Relaxed surfaces of IrGaV2O8 (Pnnm)

Miller indices refer to the conventional cell with roughly a = 8.3 Å, b = 6.2 Å, c = 5.6 Å. A slab's termination, or an adsorbate's site, needn't be the most stable one. Unless it was free, the lattice is the bulk crystal's, which may come from another functional.

A (121) slab (6 Ga, 6 Ir, 48 O and 12 V atoms), relaxed in r2SCAN+U with the first 24 atoms held:
72
Lattice="9.9944 0 0 3.8189 11.1046 0 0 0 21.2549" pbc="T T F"
O 5.272 3.05 8.595
O 10.277 3.053 8.601
O 7.949 11.076 8.607
O 6.341 5.691 8.719
O 12.946 11.037 8.664
O 11.338 5.652 8.776
O 7.182 8.366 8.949
O 12.187 8.373 8.949
V 2.453 0.5 9.019
V 7.45 0.516 8.995
Ga 1.909 3.841 9.378
Ir 6.907 3.841 9.378
Ga 3.819 9.393 9.378
Ir 8.816 9.393 9.378
V 11.36 7.181 9.738
V 6.363 7.166 9.762
O 5.445 10.414 9.808
O 10.451 10.42 9.808
O 2.476 2.029 9.981
O 7.473 1.991 10.038
O 4.686 7.749 10.092
O 9.683 7.711 10.15
O 3.536 4.629 10.156
O 8.541 4.632 10.162
O 3.636 9.622 5.372
O 10.659 7.094 5.826
O 8.845 9.681 5.867
O 5.549 7.159 5.995
O 10.295 4.294 6.229
O 5.343 4.435 6.273
V 4.192 8.093 6.298
O 9.31 1.631 6.396
O 4.298 1.765 6.364
O 8.045 6.809 6.414
V 9.284 7.995 6.368
Ga 4.966 0.127 6.848
Ir 11.612 5.629 6.785
Ga 6.668 5.656 6.813
O 3.031 7.018 6.792
Ir 3.869 10.86 6.839
V 9.41 3.169 7.17
V 4.424 3.318 7.163
O 6.664 0.645 7.524
O 7.783 3.983 7.506
O 1.534 0.77 7.641
O 2.783 4.002 7.557
O 4.616 9.14 7.675
O 9.723 8.424 7.92
O 7.91 10.363 10.838
O 12.282 6.912 11.115
O 13.017 9.648 11.083
O 11.03 3.68 11.2
O 7.149 7.037 11.233
O 6.031 3.7 11.252
V 9.388 4.364 11.594
V 4.404 4.515 11.586
Ga 7.143 2.029 11.943
Ga 8.848 7.555 11.909
Ir 3.77 7.929 11.921
O 0.789 0.663 11.966
Ir 2.201 2.054 11.972
O 5.77 0.873 12.343
O 9.515 5.918 12.393
O 4.502 6.052 12.362
V 8.348 10.792 12.389
O 8.47 3.248 12.484
O 3.521 3.388 12.528
V 13.44 10.694 12.46
O 8.265 0.524 12.762
O 3.155 0.589 12.931
O 8.787 9.106 12.89
O 4.001 9.164 13.389

A (121) slab with H2O added as an adsorbate (6 Ga, 2 H, 6 Ir, 49 O and 12 V atoms), relaxed in r2SCAN+U with the first 24 atoms held:
75
Lattice="9.9944 0 0 3.8189 11.1046 0 0 0 21.2549" pbc="T T F"
O 3.636 9.622 5.369
O 10.659 7.094 5.823
O 8.845 9.681 5.864
O 5.549 7.159 5.992
O 10.295 4.294 6.226
O 5.343 4.435 6.27
V 4.192 8.093 6.295
O 9.31 1.631 6.393
O 4.298 1.765 6.361
O 8.045 6.809 6.411
V 9.284 7.995 6.366
Ga 4.966 0.127 6.845
Ir 11.612 5.629 6.782
Ga 6.668 5.656 6.811
O 3.031 7.018 6.789
Ir 3.869 10.86 6.836
V 9.41 3.169 7.168
V 4.424 3.318 7.16
O 6.664 0.645 7.521
O 7.783 3.983 7.503
O 1.534 0.77 7.638
O 2.783 4.002 7.554
O 4.616 9.14 7.672
O 9.723 8.424 7.917
O 7.829 10.888 8.381
O 5.269 3.094 8.579
O 10.285 3.083 8.601
O 12.99 11.067 8.651
O 6.375 5.72 8.754
O 11.304 5.722 8.752
O 12.209 8.403 8.902
V 7.48 0.501 8.96
O 7.185 8.324 9.026
V 2.415 0.423 9.053
Ga 1.856 3.807 9.412
Ir 6.906 3.856 9.381
Ga 3.824 9.347 9.373
Ir 8.795 9.405 9.38
V 11.323 7.282 9.719
O 10.428 10.454 9.788
V 6.376 7.144 9.862
O 5.365 10.39 9.857
O 7.436 1.984 9.985
O 2.432 1.929 10.092
O 4.701 7.655 10.099
O 3.414 4.588 10.184
O 8.535 4.589 10.263
O 9.716 7.904 10.399
O 7.845 10.446 10.765
O 12.164 7.075 11.148
O 13.051 9.599 11.058
O 5.965 3.699 11.227
O 10.943 3.57 11.272
O 7.158 7.086 11.391
V 4.301 4.443 11.599
V 9.347 4.319 11.703
Ga 6.996 2.07 11.885
Ga 8.895 7.543 12.045
Ir 3.77 7.897 11.953
Ir 2.042 1.911 12.057
O 0.606 0.52 12.265
O 5.523 1.032 12.343
O 4.379 5.987 12.379
H 6.255 8.075 12.405
V 8.272 10.812 12.36
O 8.361 3.228 12.541
O 3.434 3.274 12.478
O 9.504 5.885 12.502
V 13.08 10.606 12.516
O 7.934 0.519 12.573
H 5.717 9.541 12.733
O 5.524 8.588 12.822
O 8.71 9.162 12.91
O 2.996 0.394 12.96
O 13.037 9.136 13.486
